Relaxed structures from a DFT study of these cases:
- interstitial O in Mo3Al (Pm-3n)
- off-center O on Al's site in Mo3Al (Pm-3n)
- off-center O on Mo's site in Mo3Al (Pm-3n)

They can include metastable forms and reference structures, such as a clean host or a free molecule. Learned potentials proposed many of the starting structures, and made any amorphous part.

A periodic cell (Al54Mo161O), relaxed in r2SCAN:
216
Lattice="14.8408 0 0 0 14.8408 0 0 0 14.8408" pbc="T T T"
Al 4.959 0.006 0.011
Al 9.9 0.001 0.008
Mo 7.421 1.238 0.008
Mo 12.385 1.232 0.006
Mo 2.472 3.707 0.012
Mo 7.42 3.71 0.003
Mo 12.367 3.708 0.004
Al 0 4.949 0.003
Al 4.944 4.948 0.001
Al 9.893 4.945 0.001
Mo 2.471 6.183 -0.001
Mo 7.419 6.184 -0.001
Mo 12.364 6.181 0
Mo 2.469 8.662 0.003
Mo 7.417 8.657 0
Al 4.941 9.896 -0.001
Al 9.888 9.894 0.001
Mo 2.466 11.141 0.013
Mo 7.417 11.131 0.004
Mo 7.419 13.604 0.007
Mo 4.928 2.484 1.237
Mo 9.898 2.468 1.24
Mo 14.82 2.493 1.233
Mo 4.943 7.423 1.238
Mo 9.892 7.42 1.237
Mo 14.839 7.421 1.237
Mo 14.775 12.296 1.204
Mo 4.927 12.362 1.243
Mo 9.894 12.369 1.236
Mo 3.65 0.013 2.473
Mo 6.133 0.004 2.473
Mo 11.158 0.01 2.473
Al 2.426 2.413 2.473
Al 7.409 2.464 2.473
Al 12.376 2.453 2.473
Mo 1.237 4.942 2.473
Mo 3.701 4.933 2.473
Mo 6.179 4.946 2.473
Mo 8.653 4.943 2.473
Mo 11.13 4.943 2.473
Mo 13.604 4.942 2.473
Al 2.47 7.422 2.473
Al 7.418 7.42 2.473
Al 12.366 7.418 2.473
Mo 1.239 9.908 2.473
Mo 3.701 9.911 2.473
Mo 6.178 9.897 2.473
Mo 8.648 9.899 2.473
Mo 11.126 9.895 2.473
Mo 13.596 9.895 2.473
Al 7.407 12.378 2.473
Al 12.344 12.384 2.473
Al 2.412 12.461 2.473
O 0.71 13.735 2.473
Mo 8.664 14.837 2.473
Mo 13.745 14.799 2.473
Mo 4.928 2.484 3.71
Mo 9.898 2.468 3.707
Mo 14.82 2.493 3.714
Mo 4.943 7.423 3.709
Mo 9.892 7.42 3.71
Mo 14.839 7.421 3.71
Mo 14.775 12.296 3.743
Mo 4.927 12.362 3.704
Mo 9.894 12.369 3.711
Al 4.959 0.006 4.936
Al 9.9 0.001 4.939
Mo 7.421 1.238 4.939
Mo 12.385 1.232 4.941
Mo 2.472 3.707 4.935
Mo 7.42 3.71 4.944
Mo 12.367 3.708 4.943
Al 0 4.949 4.944
Al 4.944 4.948 4.946
Al 9.893 4.945 4.946
Mo 2.471 6.183 4.948
Mo 7.419 6.184 4.948
Mo 12.364 6.181 4.947
Mo 2.469 8.662 4.944
Mo 7.417 8.657 4.947
Al 4.941 9.896 4.948
Al 9.888 9.894 4.946
Mo 2.466 11.141 4.934
Mo 7.417 11.131 4.943
Mo 7.419 13.604 4.94
Mo 12.379 13.606 4.95
Al 0.041 0.03 4.967
Mo 2.504 1.225 4.984
Mo 12.358 8.653 4.951
Al 14.832 9.874 4.962
Mo 12.364 11.125 4.953
Mo 2.529 13.606 5.026
Mo 0.004 2.477 6.187
Mo 4.953 2.476 6.185
Mo 9.897 2.471 6.181
Mo 4.945 7.421 6.184
Mo 9.891 7.419 6.184
Mo 14.839 7.416 6.188
Mo 0.012 12.376 6.198
Mo 4.946 12.371 6.183
Mo 9.894 12.37 6.184
Mo 1.242 0.006 7.444
Mo 3.714 0.001 7.427
Mo 6.188 0.001 7.421
Mo 8.662 0 7.417
Mo 11.134 0 7.416
Mo 13.61 0.002 7.417
Al 2.478 2.477 7.421
Al 7.424 2.473 7.418
Al 12.37 2.473 7.418
Mo 1.237 4.948 7.42
Mo 3.711 4.95 7.421
Mo 6.184 4.946 7.418
Mo 8.657 4.946 7.419
Mo 11.131 4.945 7.419
Mo 13.604 4.948 7.42
Al 2.473 7.421 7.419
Al 7.419 7.421 7.421
Al 12.365 7.42 7.422
Mo 1.238 9.894 7.42
Mo 3.712 9.891 7.422
Mo 6.184 9.895 7.418
Mo 8.657 9.894 7.42
Mo 11.129 9.895 7.418
Mo 13.603 9.893 7.428
Al 2.479 12.361 7.437
Al 7.422 12.368 7.417
Al 12.37 12.369 7.422
Mo 0.002 2.478 8.657
Mo 4.952 2.475 8.657
Mo 9.896 2.474 8.657
Mo 0 7.421 8.658
Mo 4.947 7.421 8.657
Mo 9.893 7.42 8.657
Mo 0 12.367 8.662
Mo 4.953 12.368 8.657
Mo 9.895 12.368 8.657
Al 4.949 0.001 9.894
Al 9.896 0.001 9.894
Al 14.838 0.005 9.894
Mo 2.476 1.243 9.894
Mo 7.423 1.237 9.894
Mo 12.366 1.239 9.894
Mo 2.475 3.714 9.894
Mo 7.425 3.71 9.894
Mo 12.369 3.711 9.894
Al 0.001 4.949 9.894
Al 4.95 4.948 9.894
Al 9.895 4.947 9.894
Mo 2.475 6.184 9.894
Mo 7.422 6.183 9.894
Mo 12.366 6.184 9.894
Mo 2.477 8.656 9.894
Mo 7.421 8.658 9.894
Mo 12.368 8.657 9.894
Al 0.005 9.892 9.894
Al 4.95 9.895 9.894
Al 9.895 9.894 9.894
Mo 2.477 11.128 9.894
Mo 7.423 11.131 9.894
Mo 12.368 11.13 9.894
Mo 2.475 13.605 9.894
Mo 7.424 13.605 9.894
Mo 12.367 13.607 9.894
Mo 0.002 2.478 11.131
Mo 4.952 2.475 11.13
Mo 9.896 2.474 11.131
Mo 0 7.421 11.13
Mo 4.947 7.421 11.131
Mo 9.893 7.42 11.131
Mo 0 12.367 11.125
Mo 4.953 12.368 11.131
Mo 9.895 12.368 11.131
Mo 1.242 0.006 12.344
Mo 3.714 0.001 12.361
Mo 6.188 0.001 12.367
Mo 8.662 0 12.371
Mo 11.134 0 12.372
Mo 13.61 0.002 12.371
Al 2.478 2.477 12.367
Al 7.424 2.473 12.37
Al 12.37 2.473 12.37
Mo 1.237 4.948 12.368
Mo 3.711 4.95 12.367
Mo 6.184 4.946 12.37
Mo 8.657 4.946 12.368
Mo 11.131 4.945 12.368
Mo 13.604 4.948 12.368
Al 2.473 7.421 12.369
Al 7.419 7.421 12.367
Al 12.365 7.42 12.366
Mo 1.238 9.894 12.367
Mo 3.712 9.891 12.366
Mo 6.184 9.895 12.369
Mo 8.657 9.894 12.367
Mo 11.129 9.895 12.369
Mo 13.603 9.893 12.359
Al 2.479 12.361 12.351
Al 7.422 12.368 12.371
Al 12.37 12.369 12.366
Mo 0.004 2.477 13.6
Mo 4.953 2.476 13.602
Mo 9.897 2.471 13.606
Mo 4.945 7.421 13.604
Mo 9.891 7.419 13.603
Mo 14.839 7.416 13.6
Mo 0.012 12.376 13.59
Mo 4.946 12.371 13.605
Mo 9.894 12.37 13.604
Al 0.041 0.03 14.821
Mo 2.504 1.225 14.804
Mo 12.358 8.653 14.837
Al 14.832 9.874 14.825
Mo 12.364 11.125 14.834
Mo 2.529 13.606 14.761
Mo 12.379 13.606 14.838

A periodic cell (Al54Mo161O), relaxed in r2SCAN:
216
Lattice="14.8408 0 0 0 14.8408 0 0 0 14.8408" pbc="T T T"
Al 4.942 0.003 0.025
Al 9.904 0 0.01
Mo 7.417 1.238 0.005
Mo 7.423 3.713 0.001
Mo 12.372 3.708 0.004
Al 9.894 4.944 0
Mo 2.474 6.186 -0.001
Mo 7.422 6.187 -0.001
Mo 12.366 6.182 0
Mo 7.418 8.661 0
Mo 12.363 8.657 0.002
Al 4.941 9.903 0.003
Al 9.89 9.896 0.002
Al 14.836 9.896 0.002
Mo 2.465 11.137 0.011
Mo 7.416 11.135 0.005
Mo 12.361 11.13 0.004
Mo 7.413 13.609 0.009
Al 0.048 0.005 0.059
Mo 4.941 2.482 1.233
Mo 9.908 2.465 1.237
Mo 14.786 2.525 1.187
Mo -0.001 7.419 1.236
Mo 4.948 7.427 1.235
Mo 9.893 7.419 1.238
Mo 14.801 12.338 1.242
Mo 4.913 12.38 1.243
Mo 9.89 12.375 1.239
Al 2.508 2.556 2.399
Mo 6.128 0.005 2.475
Al 7.425 2.463 2.471
Al 12.381 2.453 2.482
Mo 6.187 4.947 2.47
Mo 8.659 4.944 2.473
Mo 11.135 4.938 2.472
Mo 13.611 4.933 2.478
Mo 1.246 4.955 2.465
Mo 3.718 4.972 2.472
Al 2.473 7.436 2.471
Al 7.42 7.424 2.473
Al 12.368 7.412 2.475
Mo 1.23 9.89 2.476
Mo 3.699 9.917 2.476
Mo 6.177 9.901 2.474
Mo 8.65 9.902 2.474
Mo 11.126 9.891 2.475
Mo 13.6 9.888 2.476
Al 2.405 12.403 2.481
Al 7.396 12.38 2.474
Al 12.357 12.373 2.477
Mo 3.564 14.826 2.499
Mo 8.648 14.836 2.473
Mo 11.178 14.838 2.472
Mo 13.674 14.834 2.483
O 1.76 1.027 3.055
Mo 0.024 2.428 3.687
Mo 4.95 2.485 3.702
Mo 9.903 2.463 3.709
Mo 0 7.409 3.713
Mo 4.947 7.424 3.71
Mo 9.894 7.418 3.709
Mo 14.804 12.338 3.716
Mo 4.913 12.378 3.709
Mo 9.887 12.373 3.71
Al 4.932 0.006 4.935
Mo 7.416 1.237 4.941
Mo 7.423 3.709 4.944
Mo 12.377 3.702 4.944
Al 0.008 4.919 4.939
Al 9.898 4.941 4.944
Al 4.957 4.953 4.948
Mo 2.477 6.184 4.944
Mo 7.425 6.185 4.945
Mo 12.371 6.175 4.949
Mo 7.419 8.658 4.948
Mo 12.362 8.651 4.947
Al 4.944 9.898 4.947
Al 9.889 9.893 4.947
Al 14.834 9.88 4.948
Mo 2.464 11.12 4.949
Mo 7.415 11.133 4.944
Mo 12.359 11.123 4.949
Mo 7.406 13.608 4.939
Al 9.897 14.838 4.937
Mo 2.483 1.247 4.979
Mo 12.38 1.225 4.955
Mo 2.499 3.714 4.963
Mo 2.472 8.652 4.951
Mo 2.497 13.557 5.004
Mo 12.364 13.597 4.96
Al 14.834 14.786 4.954
Mo 0.002 2.454 6.172
Mo 4.944 2.472 6.186
Mo 9.899 2.467 6.181
Mo 4.948 7.425 6.185
Mo 9.893 7.417 6.183
Mo 14.839 7.411 6.183
Mo 4.947 12.37 6.186
Mo 9.888 12.368 6.183
Mo 14.835 12.355 6.195
Mo 1.241 -0.001 7.425
Mo 3.715 -0.001 7.428
Mo 6.184 -0.001 7.418
Mo 8.659 -0.001 7.416
Al 2.474 2.476 7.436
Al 7.424 2.473 7.417
Al 12.369 2.469 7.42
Mo 1.238 4.947 7.419
Mo 3.713 4.948 7.419
Mo 6.187 4.948 7.42
Mo 8.66 4.946 7.419
Mo 11.132 4.942 7.418
Mo 13.607 4.941 7.415
Al 2.474 7.419 7.421
Al 7.421 7.42 7.421
Al 12.366 7.416 7.421
Mo 1.234 9.889 7.42
Mo 3.709 9.891 7.423
Mo 6.183 9.895 7.419
Mo 8.656 9.894 7.42
Mo 11.128 9.891 7.42
Mo 13.601 9.888 7.423
Al 2.471 12.361 7.434
Al 7.42 12.367 7.42
Al 12.362 12.361 7.425
Mo 11.13 14.838 7.421
Mo 13.604 14.834 7.422
Mo -0.001 2.471 8.651
Mo 4.954 2.476 8.657
Mo 9.895 2.472 8.657
Mo -0.001 7.417 8.656
Mo 4.949 7.422 8.657
Mo 9.894 7.42 8.657
Mo 4.948 12.368 8.659
Mo 9.891 12.366 8.66
Mo 14.836 12.363 8.663
Al 4.949 0.001 9.895
Al 9.894 -0.001 9.896
Mo 2.474 1.235 9.891
Mo 7.423 1.237 9.894
Mo 12.367 1.235 9.894
Mo 2.476 3.716 9.888
Mo 7.423 3.711 9.892
Mo 12.368 3.709 9.892
Al 0.001 4.947 9.889
Al 9.896 4.947 9.893
Al 4.95 4.95 9.891
Mo 2.474 6.186 9.892
Mo 7.422 6.184 9.895
Mo 12.367 6.182 9.892
Mo 2.474 8.658 9.895
Mo 7.42 8.658 9.894
Mo 12.366 8.655 9.895
Al 0 9.891 9.895
Al 4.948 9.895 9.895
Al 9.893 9.893 9.895
Mo 2.473 11.127 9.9
Mo 7.422 11.131 9.895
Mo 12.367 11.128 9.897
Mo 2.472 13.601 9.892
Mo 7.421 13.605 9.895
Mo 12.365 13.601 9.898
Al 14.839 14.837 9.896
Mo -0.001 2.476 11.121
Mo 4.954 2.476 11.126
Mo 9.895 2.474 11.129
Mo -0.001 7.421 11.13
Mo 4.947 7.424 11.13
Mo 9.894 7.42 11.132
Mo -0.001 12.365 11.137
Mo 4.947 12.367 11.132
Mo 9.892 12.366 11.132
Al 2.478 2.486 12.333
Mo 1.234 0.002 12.359
Mo 3.713 0.003 12.361
Mo 6.184 0.004 12.371
Mo 8.661 0 12.374
Mo 11.133 0 12.371
Mo 13.61 0 12.382
Al 7.425 2.475 12.368
Al 12.367 2.474 12.367
Mo 6.186 4.949 12.366
Mo 8.659 4.948 12.367
Mo 11.131 4.946 12.369
Mo 13.604 4.949 12.361
Mo 1.237 4.953 12.361
Mo 3.713 4.954 12.36
Al 2.472 7.425 12.367
Al 7.419 7.423 12.367
Al 12.366 7.421 12.368
Mo 1.234 9.897 12.371
Mo 3.708 9.896 12.368
Mo 6.182 9.898 12.372
Mo 8.655 9.897 12.37
Mo 11.129 9.896 12.37
Mo 13.602 9.894 12.368
Al 2.473 12.371 12.369
Al 7.418 12.37 12.371
Al 12.367 12.367 12.371
Mo 0.003 2.468 13.586
Mo 4.953 2.474 13.597
Mo 9.894 2.47 13.604
Mo -0.001 7.426 13.602
Mo 4.946 7.427 13.603
Mo 9.892 7.421 13.605
Mo 0 12.382 13.611
Mo 4.944 12.375 13.606
Mo 9.891 12.371 13.607
Mo 2.515 1.237 14.726
Mo 12.384 1.232 14.834
Mo 2.467 3.713 14.82
Al -0.001 4.96 14.831
Al 4.946 4.95 14.835
Mo 2.471 8.665 14.837
Mo 2.492 13.618 14.805
Mo 12.385 13.605 14.835
